Relaxed surfaces of La5NiAu2 (Pbam)

Miller indices refer to the conventional cell with roughly a = 9.3 Å, b = 12.5 Å, c = 4.1 Å. A slab's termination, or an adsorbate's site, needn't be the most stable one. Unless it was free, the lattice is the bulk crystal's, which may come from another functional.

A (100) slab (4 Au, 10 La and 2 Ni atoms), relaxed in RPBE with the first 6 atoms held:
16
Lattice="4.1352 0 0 0 12.6889 0 0 0 23.6053" pbc="T T F"
Au 2.068 4.076 10.102
La 0 10.074 10.864
La 2.068 0.934 11.078
La 2.068 7.278 12.528
La 0 3.729 12.741
Au 2.068 10.42 13.503
La 2.068 11.572 7.853
La 0 2.576 8.253
Au 2.068 8.631 9.115
Ni 0 12.665 9.338
La 0 6.282 9.353
Ni 0 6.321 14.268
La 0 12.626 14.252
Au 2.068 2.287 14.49
La 0 8.921 15.352
La 2.068 5.228 15.752

A (100) slab (4 Au, 10 La and 2 Ni atoms), relaxed in RPBE with the first 8 atoms held:
16
Lattice="4.1352 0 0 0 12.6889 0 0 0 23.6053" pbc="T T F"
La 2.068 11.572 6.603
La 0 2.576 7.003
Au 2.068 8.631 7.865
La 0 6.282 8.103
Ni 0 12.665 8.088
Au 2.068 4.076 8.852
La 0 10.074 9.614
La 2.068 0.934 9.828
La 2.068 7.235 11.286
La 0 3.8 11.352
Au 2.068 10.35 12.3
Ni 0 6.281 13.03
La 0 12.579 12.99
Au 2.068 2.252 13.065
La 0 8.863 14.138
La 2.068 5.136 14.463

A (100) slab with N added as an adsorbate (8 Au, 20 La, 1 N and 4 Ni atoms), relaxed in RPBE with the first 16 atoms held:
33
Lattice="8.2704 0 0 0 12.6889 0 0 0 23.6053" pbc="T T F"
La 2.068 11.572 6.603
La 6.203 11.572 6.603
La 0 2.576 7.003
La 4.135 2.576 7.003
Au 2.068 8.631 7.865
Au 6.203 8.631 7.865
La 0 6.282 8.103
La 4.135 6.282 8.103
Ni 0 12.665 8.088
Ni 4.135 12.665 8.088
Au 2.068 4.076 8.852
Au 6.203 4.076 8.852
La 0 10.074 9.614
La 4.135 10.074 9.614
La 2.068 0.934 9.828
La 6.203 0.934 9.828
La 0.027 3.779 11.347
La 4.109 3.777 11.344
La 2.069 7.239 11.321
La 6.199 7.313 11.274
Au 2.066 10.396 12.197
Au 6.202 10.4 12.252
Ni 4.206 6.197 12.863
Ni 8.193 6.2 12.864
Au 6.203 2.187 13.013
La 0.019 12.557 12.957
La 4.115 12.554 12.957
Au 2.068 2.263 13.159
La 6.194 5.059 14.332
La 0.164 8.763 14.371
La 3.964 8.763 14.37
La 2.063 5.541 14.673
N 2.065 7.8 15.006

A (100) slab with N added as an adsorbate (8 Au, 20 La, 1 N and 4 Ni atoms), relaxed in RPBE with the first 16 atoms held:
33
Lattice="8.2704 0 0 0 12.6889 0 0 0 23.6053" pbc="T T F"
La 2.068 11.572 6.603
La 6.203 11.572 6.603
La 0 2.576 7.003
La 4.135 2.576 7.003
Au 2.068 8.631 7.865
Au 6.203 8.631 7.865
La 0 6.282 8.103
La 4.135 6.282 8.103
Ni 0 12.665 8.088
Ni 4.135 12.665 8.088
Au 2.068 4.076 8.852
Au 6.203 4.076 8.852
La 0 10.074 9.614
La 4.135 10.074 9.614
La 2.068 0.934 9.828
La 6.203 0.934 9.828
La 0 3.827 11.3
La 2.051 7.259 11.278
La 6.22 7.259 11.278
La 4.135 3.906 11.433
Au 2.064 10.276 12.335
Au 6.206 10.276 12.335
Ni 0 6.143 12.888
La 4.135 12.545 12.94
Au 2.02 2.187 13.009
Au 6.25 2.187 13.009
La 0 12.434 13.046
Ni 4.135 6.309 13.109
La 4.135 8.787 14.166
La 0 8.465 14.423
La 1.927 5.07 14.69
La 6.343 5.07 14.69
N 0 6.266 15.068

A (100) slab (8 Au, 20 La and 4 Ni atoms), relaxed in RPBE with the first 16 atoms held:
32
Lattice="8.2704 0 0 0 12.6889 0 0 0 23.6053" pbc="T T F"
La 2.068 11.572 6.603
La 6.203 11.572 6.603
La 0 2.576 7.003
La 4.135 2.576 7.003
Au 2.068 8.631 7.865
Au 6.203 8.631 7.865
La 0 6.282 8.103
La 4.135 6.282 8.103
Ni 0 12.665 8.088
Ni 4.135 12.665 8.088
Au 2.068 4.076 8.852
Au 6.203 4.076 8.852
La 0 10.074 9.614
La 4.135 10.074 9.614
La 2.068 0.934 9.828
La 6.203 0.934 9.828
La -0.001 3.797 11.345
La 4.135 3.796 11.344
La 2.066 7.237 11.277
La 6.204 7.236 11.277
Au 2.067 10.367 12.295
Au 6.203 10.369 12.296
Ni 0 6.298 13.017
Ni 4.134 6.298 13.015
La 0 12.599 12.985
La 4.135 12.599 12.985
Au 2.068 2.268 13.083
Au 6.202 2.271 13.087
La 0.001 8.882 14.137
La 4.133 8.881 14.135
La 2.068 5.162 14.453
La 6.202 5.169 14.452

A (100) slab with O added as an adsorbate (8 Au, 20 La, 4 Ni and 1 O atoms), relaxed in RPBE with the first 16 atoms held:
33
Lattice="8.2704 0 0 0 12.6889 0 0 0 23.6053" pbc="T T F"
La 2.068 11.581 6.602
La 6.203 11.581 6.602
La 0 2.579 7.003
La 4.135 2.579 7.003
Au 2.068 8.635 7.862
Au 6.203 8.635 7.862
La 0 6.282 8.103
La 4.135 6.282 8.103
Ni 0 12.67 8.09
Ni 4.135 12.67 8.09
Au 2.068 4.076 8.852
Au 6.203 4.076 8.852
La 0 10.074 9.614
La 4.135 10.074 9.614
La 2.068 0.934 9.828
La 6.203 0.934 9.828
La 2.068 7.233 11.223
La 0.026 3.78 11.346
La 4.109 3.78 11.346
La 6.203 7.3 11.267
Au 2.068 10.353 12.244
Au 6.203 10.365 12.318
Ni 4.164 6.256 12.889
Ni 8.241 6.256 12.889
Au 6.203 2.197 13.021
La 0.016 12.545 12.972
La 4.119 12.545 12.972
Au 2.068 2.274 13.152
La 6.203 5.096 14.333
La 0.155 8.77 14.322
La 3.98 8.77 14.322
La 2.068 5.541 14.593
O 2.068 7.853 15.148

A (100) slab with O2H added as an adsorbate (8 Au, 1 H, 20 La, 4 Ni and 2 O atoms), relaxed in RPBE with the first 16 atoms held:
35
Lattice="8.2704 0 0 0 12.6889 0 0 0 23.6053" pbc="T T F"
La 2.068 11.581 6.602
La 6.203 11.581 6.602
La 0 2.579 7.003
La 4.135 2.579 7.003
Au 2.068 8.635 7.862
Au 6.203 8.635 7.862
La 0 6.282 8.103
La 4.135 6.282 8.103
Ni 0 12.67 8.09
Ni 4.135 12.67 8.09
Au 2.068 4.076 8.852
Au 6.203 4.076 8.852
La 0 10.074 9.614
La 4.135 10.074 9.614
La 2.068 0.934 9.828
La 6.203 0.934 9.828
La 0 3.766 11.312
La 1.95 7.252 11.263
La 6.323 7.256 11.268
La 4.136 3.913 11.415
Au 1.988 10.295 12.314
Au 6.283 10.301 12.31
Ni 0.006 6.085 12.914
Ni 4.139 6.358 12.889
La 4.133 12.567 12.872
Au 2.049 2.245 13.061
Au 6.222 2.242 13.059
La 0.002 12.504 13.065
La 4.144 8.799 14.009
La 8.268 8.371 14.422
La 2.103 5.096 14.792
La 6.174 5.095 14.787
O 0.005 6.177 15.258
O 4.14 4.823 16.131
H 4.143 4.328 16.968

A (100) slab (6 Au, 15 La and 3 Ni atoms), relaxed in r2SCAN:
24
Lattice="4.0601 0 0 0 12.745 0 0 0 27.8403" pbc="T T F"
La 2.03 7.638 7.813
La 0 3.77 8.137
La 0 12.743 9.094
Ni 0 6.469 9.183
Au 2.03 10.453 9.29
Au 2.03 2.254 9.87
La 2.03 5.576 10.819
La 0 8.956 10.968
La 0 2.644 12.349
La 2.03 11.87 12.382
Au 2.03 8.626 13.493
Ni 0 0 13.92
La 0 6.373 13.92
Au 2.03 4.119 14.347
La 2.03 0.876 15.459
La 0 10.102 15.491
La 0 3.789 16.872
La 2.03 7.169 17.021
Au 2.03 10.491 17.971
Au 2.03 2.292 18.55
La 0 0.002 18.746
Ni 0 6.276 18.657
La 0 8.976 19.704
La 2.03 5.107 20.028

A (100) slab with La4 beyond the crystal's formula (4 Au, 14 La and 2 Ni atoms), relaxed in r2SCAN:
20
Lattice="4.0601 0 0 0 12.745 0 0 0 26.4482" pbc="T T F"
La 0 8.645 8.023
La 2.03 5.578 8.103
La 2.03 11.826 9.166
La 0 2.875 9.75
Au 2.03 8.61 10.288
Ni 0 0.024 10.67
La 0 6.418 11.149
Au 2.03 4.159 11.707
La 0 10.111 12.248
La 2.03 0.886 12.307
La 2.03 7.259 14.142
La 0 3.739 14.2
Au 2.03 10.531 14.741
La 0 0.046 15.3
Ni 0 6.397 15.778
Au 2.03 2.237 16.16
La 0 9.248 16.698
La 2.03 5.454 17.282
La 2.03 11.95 18.345
La 0 2.273 18.425

A (100) slab with La2 beyond the crystal's formula (12 Au, 32 La and 6 Ni atoms), relaxed in r2SCAN:
50
Lattice="4.0601 0 0 0 25.4901 0 0 0 30.9955" pbc="T T F"
La 0 21.943 8.733
La 2.03 24.87 9.021
La 2.03 11.308 9.33
La 0 15.055 9.536
La 0 2.823 9.761
Ni 0 0.063 10.611
Ni 0 12.476 10.696
La 0 6.376 10.849
La 0 18.699 10.758
Au 2.03 21.15 10.76
Au 2.03 8.619 10.919
Au 2.03 16.462 11.387
Au 2.03 4.148 11.647
La 2.03 0.891 12.354
La 2.03 13.423 12.363
La 0 23.028 12.358
La 0 10.092 12.601
La 2.03 20.032 13.772
La 0 16.403 13.925
La 0 3.698 14.127
La 2.03 7.203 14.103
Au 2.03 23.263 14.865
Au 2.03 10.497 15.066
Ni 0 19.132 15.305
La 0 0 15.498
La 0 12.745 15.498
Ni 0 6.358 15.691
Au 2.03 14.993 15.929
Au 2.03 2.227 16.13
La 2.03 18.287 16.892
La 0 21.792 16.869
La 0 9.087 17.07
La 2.03 5.458 17.224
La 0 15.398 18.395
La 0 2.462 18.638
La 2.03 12.067 18.633
La 2.03 24.599 18.641
Au 2.03 21.342 19.349
Au 2.03 9.028 19.609
Au 2.03 16.871 20.077
La 0 19.114 20.146
Au 2.03 4.34 20.235
La 0 6.791 20.238
Ni 0 13.014 20.3
Ni 0 25.427 20.384
La 0 22.668 21.235
La 0 10.435 21.459
La 2.03 14.182 21.665
La 2.03 0.62 21.975
La 0 3.547 22.262

A (100) slab with La5Ni beyond the crystal's formula (10 Au, 30 La and 6 Ni atoms), relaxed in r2SCAN:
46
Lattice="8.1201 0 0 4.0601 12.745 0 0 0 27.8403" pbc="T T F"
La 6.09 1.108 7.812
La 2.03 1.169 7.793
La 4.06 10.084 8.207
La 8.12 10.083 8.206
Ni 4.073 0.098 9.216
Ni 8.107 0.1 9.218
Au 2.031 4.028 9.154
La 4.025 6.331 9.244
La 8.155 6.331 9.244
Au 10.15 8.563 9.95
Au 6.09 8.557 9.953
La 4.067 2.623 10.936
La 8.115 2.623 10.937
La 6.09 11.978 10.859
La 10.15 11.975 10.858
La 2.029 5.474 12.392
La 6.09 5.486 12.39
La 4.061 9.039 12.393
La 8.118 9.039 12.394
Au 2.03 2.247 13.396
Au 6.09 2.257 13.403
La 0 0 13.92
La 4.06 0 13.92
Ni 4.071 6.373 13.92
Ni 8.109 6.372 13.921
Au 6.09 10.488 14.437
Au 10.15 10.498 14.444
La 4.062 3.706 15.447
La 8.12 3.706 15.447
La 10.151 7.271 15.448
La 6.09 7.259 15.451
La 4.065 10.122 16.903
La 8.113 10.122 16.904
La 2.031 0.77 16.983
La 6.09 0.767 16.981
Au 2.03 4.182 17.891
Au 6.09 4.188 17.887
La 4.025 6.414 18.596
La 8.155 6.414 18.597
Ni 4.073 12.645 18.622
Ni 8.107 12.647 18.624
Au 10.149 8.717 18.687
La 4.061 2.662 19.634
La 8.12 2.661 19.633
La 6.09 11.637 20.028
La 10.15 11.576 20.047

A (100) slab with La9Ni beyond the crystal's formula (10 Au, 34 La and 6 Ni atoms), relaxed in r2SCAN:
50
Lattice="4.0601 0 0 0 25.4901 0 0 0 30.9955" pbc="T T F"
La 2.03 18.3 8.131
La 0 21.397 8.314
La 2.03 11.377 9.311
La 2.03 24.694 9.295
La 0 15.336 9.659
La 0 3.015 9.994
Au 2.03 21.237 10.554
La 0 6.767 10.7
Ni 0 12.479 10.652
Ni 0 0.118 10.793
La 0 18.919 11.166
Au 2.03 4.598 11.641
Au 2.03 16.634 11.601
La 2.03 13.464 12.35
La 0 22.901 12.364
La 2.03 0.849 12.456
La 0 10.112 12.475
La 2.03 7.247 13.872
La 0 3.734 13.978
La 2.03 20.054 14.028
La 0 16.385 14.131
Au 2.03 10.516 14.861
Au 2.03 23.239 14.944
La 0 0 15.498
Ni 0 6.376 15.479
La 0 12.745 15.498
Ni 0 19.114 15.517
Au 2.03 2.251 16.051
Au 2.03 14.974 16.135
La 0 9.105 16.864
La 2.03 5.436 16.968
La 0 21.757 17.018
La 2.03 18.243 17.123
La 0 15.378 18.521
La 2.03 24.641 18.539
La 0 2.589 18.631
La 2.03 12.026 18.645
Au 2.03 8.856 19.394
Au 2.03 20.892 19.355
La 0 6.571 19.829
Ni 0 25.372 20.203
Ni 0 13.011 20.344
La 0 18.723 20.295
Au 2.03 4.253 20.441
La 0 22.475 21.002
La 0 10.155 21.337
La 2.03 0.796 21.701
La 2.03 14.113 21.685
La 0 4.093 22.681
La 2.03 7.19 22.864

A (100) slab with La7Ni beyond the crystal's formula (10 Au, 32 La and 6 Ni atoms), relaxed in r2SCAN:
48
Lattice="4.0601 0 0 0 25.4901 0 0 0 30.9955" pbc="T T F"
La 0 22.058 8.719
La 2.03 25.117 9.143
La 2.03 10.944 9.515
La 0 14.852 9.563
La 0 3.23 10.138
Ni 0 0.287 10.741
La 0 18.669 10.653
Au 2.03 21.18 10.695
Ni 0 12.206 10.752
La 0 6.919 10.922
Au 2.03 16.38 11.296
Au 2.03 4.69 11.877
La 0 23.094 12.329
La 2.03 13.276 12.356
La 2.03 1 12.466
La 0 9.981 12.758
La 2.03 20.025 13.654
La 0 16.372 13.803
La 0 3.785 14.218
La 2.03 7.21 14.178
Au 2.03 23.266 14.831
Au 2.03 10.476 15.154
Ni 0 19.117 15.165
La 0 0 15.498
La 0 12.745 15.498
Ni 0 6.373 15.83
Au 2.03 15.014 15.841
Au 2.03 2.224 16.164
La 2.03 18.28 16.818
La 0 21.705 16.778
La 0 9.118 17.193
La 2.03 5.465 17.341
La 0 15.51 18.237
La 2.03 24.49 18.53
La 2.03 12.214 18.64
La 0 2.396 18.666
Au 2.03 20.8 19.119
Au 2.03 9.11 19.699
La 0 18.571 20.074
Ni 0 13.284 20.243
Au 2.03 4.31 20.3
La 0 6.821 20.343
Ni 0 25.203 20.255
La 0 22.26 20.858
La 0 10.638 21.433
La 2.03 14.546 21.481
La 2.03 0.373 21.852
La 0 3.432 22.277

A (100) slab with La6 beyond the crystal's formula (8 Au, 26 La and 4 Ni atoms), relaxed in r2SCAN:
38
Lattice="4.0601 0 0 0 25.4901 0 0 0 26.4482" pbc="T T F"
La 0 10.615 7.866
La 2.03 13.647 8.138
La 0 22.588 8.864
La 2.03 7.466 8.981
La 2.03 19.643 9.336
La 0 3.789 9.456
La 0 16.189 9.944
Au 2.03 10.552 10.15
Ni 0 6.476 10.475
La 0 0.31 10.802
Ni 0 18.946 10.936
Au 2.03 23.331 10.901
La 0 12.655 11.152
Au 2.03 2.527 11.399
Au 2.03 14.869 11.859
La 2.03 5.616 12.122
La 0 9.058 12.134
La 0 21.509 12.551
La 2.03 18.1 12.691
La 2.03 24.661 13.844
La 0 2.722 13.905
La 2.03 11.747 14.164
La 0 15.132 14.316
Au 2.03 8.541 14.628
Au 2.03 21.589 15.025
La 0 6.284 15.155
Ni 0 0.078 15.435
La 0 19.406 15.818
Ni 0 12.603 15.934
Au 2.03 17.003 15.856
Au 2.03 4.15 16.031
La 0 9.765 16.669
La 0 23.018 16.813
La 2.03 1.079 16.944
La 2.03 13.196 17.586
La 0 16.166 17.885
La 0 4.118 18.346
La 2.03 7.139 18.26

A (100) slab with La8Ni2 beyond the crystal's formula (8 Au, 28 La and 6 Ni atoms), relaxed in r2SCAN:
42
Lattice="8.1201 0 0 4.0601 12.745 0 0 0 29.2821" pbc="T T F"
La 8.121 2.072 9.38
La 4.062 2.384 9.365
La 6.507 11.903 9.398
La 9.735 11.907 9.399
Ni 4.061 12.124 9.949
La 2.003 5.441 10.565
La 6.117 5.44 10.564
La 4.06 9.416 11.029
La 8.119 9.162 11.237
Au 2.038 2.339 11.668
Au 6.083 2.338 11.668
Ni 4.06 6.43 11.977
Ni 8.119 6.391 12.176
La 4.06 0.114 12.574
La 8.12 0.133 12.643
Au 6.079 10.565 13.13
Au 10.161 10.564 13.13
La 4.061 3.796 13.643
La 8.12 3.778 13.653
La 5.998 7.324 13.686
La 10.243 7.324 13.685
La 2.006 0.947 15.585
La 6.113 0.948 15.585
La 4.06 10.159 15.632
La 8.12 10.167 15.599
Au 2.068 4.192 16.131
Au 6.051 4.192 16.132
La 8.119 6.493 16.552
La 4.059 6.515 16.724
Ni 4.06 0.008 17.161
Ni 8.119 0.067 17.238
Au 6.105 8.716 17.589
Au 10.135 8.716 17.588
La 4.059 2.797 18.095
La 8.12 3.049 18.182
La 6.085 11.818 18.707
La 10.155 11.817 18.708
Ni 8.12 5.752 19.254
La 2.443 5.527 19.857
La 5.677 5.527 19.857
La 8.121 8.425 19.873
La 4.061 8.759 19.896

A (100) slab with La5Ni beyond the crystal's formula (4 Au, 15 La and 3 Ni atoms), relaxed in r2SCAN:
22
Lattice="4.0601 0 0 0 12.745 0 0 0 27.8403" pbc="T T F"
La 2.03 11.763 7.77
La 0 2.725 8.233
Ni 0 12.669 9.22
La 0 6.421 9.361
Au 2.03 4.229 10.021
La 2.03 0.778 10.878
La 0 10.141 10.908
La 0 3.693 12.429
La 2.03 7.304 12.4
Au 2.03 10.502 13.316
La 0 0 13.92
Ni 0 6.373 13.92
Au 2.03 2.243 14.524
La 2.03 5.441 15.44
La 0 9.052 15.412
La 0 2.604 16.932
La 2.03 11.967 16.962
Au 2.03 8.516 17.819
La 0 6.324 18.48
Ni 0 0.076 18.62
La 0 10.02 19.607
La 2.03 0.982 20.071

A (100) slab with La11Ni beyond the crystal's formula (10 Au, 36 La and 6 Ni atoms), relaxed in r2SCAN:
52
Lattice="4.0601 0 0 0 25.4901 0 0 0 30.9955" pbc="T T F"
La 0.047 21.166 7.998
La 2.038 17.985 8.301
La 1.481 12.699 8.782
La 2.137 24.472 9.256
La 2.438 9.326 9.377
La 0.195 2.763 9.747
Ni 3.337 11.802 10.339
La 3.939 15.495 10.284
Au 2.082 21.425 10.263
Ni 0.131 0.01 10.74
La 0.242 6.39 10.893
La 0.028 19.27 11.158
Au 2.237 4.131 11.556
Au 2.04 17.084 11.958
La 0.371 10.239 12.249
La 2.178 0.8 12.382
La 2.097 13.402 12.392
La 0.093 22.846 12.383
La 2.279 7.374 13.688
La 0.17 3.69 13.989
La 2.15 19.939 14.209
La 0.121 16.372 14.265
Au 2.213 10.551 14.756
Au 2.171 23.224 14.915
Ni 0.19 6.438 15.189
La 0.147 0 15.498
La 0.122 12.745 15.498
Ni 0.19 19.052 15.807
Au 2.171 2.266 16.08
Au 2.213 14.939 16.24
La 0.121 9.118 16.73
La 2.15 5.552 16.786
La 0.17 21.8 17.006
La 2.279 18.116 17.308
La 0.093 2.644 18.612
La 2.097 12.088 18.604
La 2.178 24.69 18.613
La 0.371 15.251 18.747
Au 2.04 8.406 19.037
Au 2.237 21.359 19.439
La 0.028 6.22 19.837
La 0.242 19.101 20.103
Ni 0.131 25.48 20.256
Au 2.082 4.066 20.732
La 3.939 9.995 20.712
Ni 3.337 13.688 20.656
La 0.195 22.727 21.248
La 2.438 16.164 21.618
La 2.137 1.018 21.74
La 1.481 12.791 22.214
La 2.038 7.505 22.694
La 0.047 4.324 22.997

A (100) slab with La6Ni2 beyond the crystal's formula (8 Au, 26 La and 6 Ni atoms), relaxed in r2SCAN:
40
Lattice="4.0601 0 0 0 25.4901 0 0 0 27.8403" pbc="T T F"
La 2.03 11.698 7.785
La 2.03 23.77 8.115
La 0 15.314 8.168
Ni 0 12.629 9.198
La 0 18.892 9.371
Ni 0 24.972 9.469
Au 2.03 21.12 9.726
Au 2.03 16.685 10.076
La 2.03 0.954 10.51
La 2.03 13.565 10.891
La 0 10.208 10.989
La 0 22.822 11.23
La 2.03 7.238 11.842
La 0 3.645 12.328
La 0 16.499 12.669
La 2.03 19.846 12.774
Au 2.03 10.501 13.296
Ni 0 6.412 13.359
Au 2.03 23.153 13.672
La 0 0 13.92
La 0 12.745 13.92
Au 2.03 2.337 14.168
Au 2.03 14.99 14.544
Ni 0 19.078 14.481
La 2.03 5.644 15.066
La 0 8.992 15.171
La 0 21.845 15.512
La 2.03 18.252 15.998
La 0 2.668 16.61
La 2.03 11.925 16.95
La 0 15.282 16.852
La 2.03 24.536 17.33
Au 2.03 8.805 17.764
Au 2.03 4.37 18.114
Ni 0 0.518 18.372
La 0 6.598 18.469
Ni 0 12.861 18.642
La 2.03 1.72 19.726
La 0 10.177 19.672
La 2.03 13.792 20.055

A (100) slab with La12Ni2 beyond the crystal's formula (8 Au, 32 La and 6 Ni atoms), relaxed in r2SCAN:
46
Lattice="4.0601 0 0 0 25.4901 0 0 0 32.3876" pbc="T T F"
La 2.03 0.324 7.63
Ni 0 0.567 9.244
La 0 3.465 9.234
La 0 23.338 10.605
La 2.03 1.08 11.126
La 0 10.204 11.093
La 2.03 13.285 11.072
La 2.03 19.976 11.965
La 2.03 7.013 12.302
La 0 16.079 12.612
Au 2.03 23.069 12.938
La 0 3.505 12.989
Au 2.03 10.345 13.347
Ni 0 18.975 13.444
Ni 0 6.245 13.955
La 0 25.178 13.984
La 0 12.569 14.135
Au 2.03 14.855 14.621
Au 2.03 1.947 14.804
La 0 21.627 15.036
La 2.03 18.108 15.109
La 0 8.91 15.352
La 2.03 5.408 15.582
La 2.03 24.541 16.951
La 0 15.292 17.137
La 0 2.545 17.243
La 2.03 11.778 17.184
Au 2.03 21.189 17.485
Au 2.03 8.527 17.879
La 0 18.916 18.106
La 0 6.262 18.473
Ni 0 25.383 18.64
Ni 0 12.666 18.816
Au 2.03 16.789 19.134
Au 2.03 4.008 19.241
La 0 22.616 19.447
La 0 9.821 19.818
La 2.03 0.691 20.269
La 2.03 13.639 20.286
La 2.03 20.075 21.119
La 0 3.922 21.491
La 2.03 7.036 21.478
La 0 16.814 21.486
Ni 0 19.452 22.962
La 0 22.319 23.194
La 2.03 19.087 24.567

A (100) slab with Au4La18 beyond the crystal's formula (12 Au, 38 La and 4 Ni atoms), relaxed in r2SCAN:
54
Lattice="4.0601 0 0 0 25.4901 0 0 0 30.9955" pbc="T T F"
La 0 8.42 8.01
La 2.03 18.544 8.092
La 2.03 5.294 8.192
La 0 21.685 8.213
La 2.03 11.704 9.074
La 0 15.615 9.584
La 2.03 24.484 9.588
La 0 2.529 9.956
Au 2.03 8.518 10.271
Ni 0 12.722 10.528
Au 2.03 21.355 10.521
La 0 6.301 11.114
La 0 19.118 11.126
Au 2.03 16.826 11.555
Au 2.03 4.064 11.713
La 0 10.106 12.181
La 2.03 13.58 12.198
La 0 23.088 12.406
La 2.03 0.772 12.559
La 2.03 7.271 13.969
La 0 16.425 14.022
La 2.03 20.112 14.013
La 0 3.609 14.172
Au 2.03 10.49 14.711
Au 2.03 23.277 15.01
La 0 12.722 15.332
Ni 0 6.373 15.498
Ni 0 19.118 15.498
La 0 0.023 15.663
Au 2.03 14.958 15.986
Au 2.03 2.255 16.284
La 0 9.136 16.824
La 2.03 5.474 17.026
La 2.03 18.123 16.982
La 0 21.81 16.974
La 2.03 11.973 18.436
La 0 15.147 18.59
La 0 2.639 18.814
La 2.03 24.655 18.797
Au 2.03 8.681 19.283
Au 2.03 21.409 19.44
La 0 6.444 19.881
La 0 19.117 19.87
Ni 0 0.023 20.467
Au 2.03 16.88 20.474
Au 2.03 4.228 20.724
La 0 10.216 21.04
La 2.03 13.751 21.407
La 0 22.62 21.412
La 2.03 1.041 21.922
La 2.03 7.451 22.803
La 0 16.55 22.783
La 2.03 19.691 22.903
La 0 4.326 22.985

A (100) slab with H added as an adsorbate (8 Au, 1 H, 20 La and 4 Ni atoms), relaxed in RPBE with the first 16 atoms held:
33
Lattice="8.2704 0 0 0 12.6889 0 0 0 23.6053" pbc="T T F"
La 2.068 11.581 6.602
La 6.203 11.581 6.602
La 0 2.579 7.003
La 4.135 2.579 7.003
Au 2.068 8.635 7.862
Au 6.203 8.635 7.862
La 0 6.282 8.103
La 4.135 6.282 8.103
Ni 0 12.67 8.09
Ni 4.135 12.67 8.09
Au 2.068 4.076 8.852
Au 6.203 4.076 8.852
La 0 10.074 9.614
La 4.135 10.074 9.614
La 2.068 0.934 9.828
La 6.203 0.934 9.828
La 2.068 7.245 11.223
La 0.019 3.79 11.346
La 4.116 3.79 11.346
La 6.203 7.28 11.269
Au 2.068 10.357 12.275
Au 6.203 10.339 12.37
Au 6.203 2.218 13.034
Ni 0.006 6.301 12.958
Ni 4.129 6.301 12.958
La 0.01 12.559 12.986
La 4.125 12.559 12.986
Au 2.068 2.298 13.148
La 0.106 8.792 14.239
La 4.03 8.792 14.239
La 6.203 5.117 14.361
La 2.068 5.403 14.539
H 2.068 7.829 15.428

A (100) slab with Cl added as an adsorbate (8 Au, 1 Cl, 20 La and 4 Ni atoms), relaxed in RPBE with the first 16 atoms held:
33
Lattice="8.2704 0 0 0 12.6889 0 0 0 23.6053" pbc="T T F"
La 2.068 11.581 6.602
La 6.203 11.581 6.602
La 0 2.579 7.003
La 4.135 2.579 7.003
Au 2.068 8.635 7.862
Au 6.203 8.635 7.862
La 0 6.282 8.103
La 4.135 6.282 8.103
Ni 0 12.67 8.09
Ni 4.135 12.67 8.09
Au 2.068 4.076 8.852
Au 6.203 4.076 8.852
La 0 10.074 9.614
La 4.135 10.074 9.614
La 2.068 0.934 9.828
La 6.203 0.934 9.828
La 0.019 3.808 11.343
La 4.116 3.808 11.343
La 2.068 7.254 11.284
La 6.203 7.263 11.289
Au 2.068 10.346 12.323
Au 6.203 10.343 12.318
Au 6.203 2.233 13.025
Ni 0.017 6.303 13.016
Ni 4.118 6.303 13.016
La 0.003 12.568 12.975
La 4.133 12.568 12.975
Au 2.068 2.279 13.106
La 0.027 8.84 14.241
La 4.108 8.84 14.241
La 6.203 5.129 14.377
La 2.068 5.277 14.556
Cl 2.068 7.88 16.235

A (100) slab with Cl added as an adsorbate (8 Au, 1 Cl, 20 La and 4 Ni atoms), relaxed in RPBE with the first 16 atoms held:
33
Lattice="8.2704 0 0 0 12.6889 0 0 0 23.6053" pbc="T T F"
La 2.068 11.581 6.602
La 6.203 11.581 6.602
La 0 2.579 7.003
La 4.135 2.579 7.003
Au 2.068 8.635 7.862
Au 6.203 8.635 7.862
La 0 6.282 8.103
La 4.135 6.282 8.103
Ni 0 12.67 8.09
Ni 4.135 12.67 8.09
Au 2.068 4.076 8.852
Au 6.203 4.076 8.852
La 0 10.074 9.614
La 4.135 10.074 9.614
La 2.068 0.934 9.828
La 6.203 0.934 9.828
La 4.135 3.758 11.312
La 1.9 7.247 11.266
La 6.37 7.247 11.266
La 0 3.88 11.378
Au 2.084 10.396 12.263
Au 6.186 10.396 12.263
Ni 4.135 6.246 12.683
La 0 12.65 12.923
La 4.135 12.614 13.006
Au 2.065 2.305 13.097
Au 6.205 2.305 13.097
Ni 0 6.381 13.263
La 4.135 8.669 14.041
La 0 9.022 14.131
La 2.174 5.194 14.502
La 6.096 5.194 14.502
Cl 4.135 6.65 16.37

A (121) slab (16 Au, 40 La and 8 Ni atoms), relaxed in r2SCAN+rVV10 with the first 26 atoms held:
64
Lattice="9.8883 0 0 3.2996 14.6346 0 0 0 28.1369" pbc="T T F"
La 11.169 13.786 11.748
Au 8.49 12.056 11.912
La 8.834 3.109 11.995
La 11.077 6.117 12.35
La 11.762 10.138 12.489
Ni 6.589 1.745 12.597
La 8.238 9.062 12.597
La 4.715 7.986 12.705
La 5.4 12.007 12.844
La 4.343 0.38 13.199
Au 7.987 6.068 13.282
La 5.308 4.338 13.446
Au 2.218 3.551 13.948
La 0.82 0.816 14.189
Ni 2.469 8.133 14.189
Au 12.609 12.715 14.431
La 9.519 11.928 14.932
Au 6.84 10.199 15.097
La 7.184 1.252 15.179
La 9.427 4.26 15.534
La 10.112 8.281 15.673
La 6.589 7.205 15.781
Ni 8.238 14.522 15.781
La 3.065 6.128 15.89
La 3.75 10.149 16.029
La 5.993 13.157 16.384
La 4.183 4.676 8.004
Au 2.856 2.042 8.271
La 10.324 5.072 8.516
La 9.717 1.173 8.627
Au 10.446 13.844 8.918
La 6.33 8.942 9.118
Ni 8.409 3.531 9.342
La 2.626 7.938 9.397
La 9.496 10.869 9.394
La 3.776 11.911 9.427
La 7.049 13.824 9.587
La 6.101 2.134 9.83
Au 9.543 7.822 10.051
Ni 6.606 11.169 10.192
La 7.072 5.877 10.369
Au 3.894 5.501 10.782
Ni 4.366 9.945 10.964
La 2.525 2.75 11.072
Au 4.393 14.6 11.195
La 3.709 2.436 16.517
Au 6.405 4.218 16.524
Au 0.572 1.686 17.131
La 12.258 13.583 17.221
Ni 10.795 6.238 17.55
Au 10.87 10.838 17.602
La 7.759 10.085 18.083
Au 5.073 8.36 18.247
La 8.913 13.812 18.647
La 7.838 2.395 18.699
La 8.499 6.41 18.803
La 5.013 5.354 18.869
Ni 6.508 12.657 18.934
La 2.122 8.382 19.024
La 1.464 4.085 19.059
Au 4.57 2.255 19.327
La 1.974 0.497 19.646
La 4.336 11.4 19.598
Au 12.216 14.173 20.052
